Relaxed crystal structures

Li2AgB2 (R-3m), relaxed in r2SCAN:
{"group": "R-3m", "cell": {"a": 2.974, "c": 23.056}, "sites": [["Ag", "3a", 0, 0, 0], ["Li", "6c", 0, 0, 0.4357], ["B", "6c", 0, 0, 0.1666]]}

NaPt2B2 (Fddd), relaxed in PBE:
{"group": "Fddd", "origin": 1, "cell": {"a": 5.98, "b": 9.571, "c": 10.643}, "sites": [["Na", "8a", 0, 0, 0], ["Pt", "16g", 0, 0, 0.3636], ["B", "16f", 0, 0.3281, 0]]}

CaPt2B2 (Fddd), relaxed in PBE:
{"group": "Fddd", "origin": 1, "cell": {"a": 6.339, "b": 10.032, "c": 9.86}, "sites": [["Ca", "8a", 0, 0, 0], ["Pt", "16g", 0, 0, 0.3565], ["B", "16f", 0, 0.3294, 0]]}

NaPd2B2 (Fddd), relaxed in PBE:
{"group": "Fddd", "origin": 1, "cell": {"a": 5.88, "b": 9.531, "c": 10.713}, "sites": [["Na", "8a", 0, 0, 0], ["Pd", "16g", 0, 0, 0.3676], ["B", "16f", 0, 0.3273, 0]]}

NaPt2B2 (Fddd), relaxed in r2SCAN:
{"group": "Fddd", "origin": 1, "cell": {"a": 5.877, "b": 9.414, "c": 10.761}, "sites": [["Na", "8a", 0, 0, 0], ["Pt", "16g", 0, 0, 0.3656], ["B", "16f", 0, 0.3261, 0]]}

KPt2B2 (I4/mmm), relaxed in PBE:
{"group": "I4/mmm", "cell": {"a": 4.067, "c": 11.819}, "sites": [["K", "2a", 0, 0, 0], ["Pt", "4d", 0, 0.5, 0.25], ["B", "4e", 0, 0, 0.3073]]}

Li2AgB2 (P-3m1), relaxed in r2SCAN:
{"group": "P-3m1", "cell": {"a": 2.965, "c": 15.548}, "sites": [["Li", "1a", 0, 0, 0], ["Li", "1b", 0, 0, 0.5], ["Li", "2c", 0, 0, 0.2097], ["B", "2d", "1/3", "2/3", 0.1131], ["B", "2d", "1/3", "2/3", 0.887], ["Ag", "2d", "1/3", "2/3", 0.3618]]}

KPt2B2 (Fddd), relaxed in PBE:
{"group": "Fddd", "origin": 1, "cell": {"a": 6.186, "b": 10.052, "c": 10.425}, "sites": [["K", "8a", 0, 0, 0], ["Pt", "16g", 0, 0, 0.3619], ["B", "16f", 0, 0.3341, 0]]}

BaPt2B2 (Fddd), relaxed in r2SCAN:
{"group": "Fddd", "origin": 1, "cell": {"a": 6.373, "b": 10.345, "c": 10.29}, "sites": [["Ba", "8a", 0, 0, 0], ["Pt", "16g", 0, 0, 0.3615], ["B", "16f", 0, 0.3346, 0]]}

RbPt2B2 (Fddd), relaxed in r2SCAN:
{"group": "Fddd", "origin": 1, "cell": {"a": 6.231, "b": 10.129, "c": 10.487}, "sites": [["Rb", "8a", 0, 0, 0], ["Pt", "16g", 0, 0, 0.3624], ["B", "16f", 0, 0.3365, 0]]}
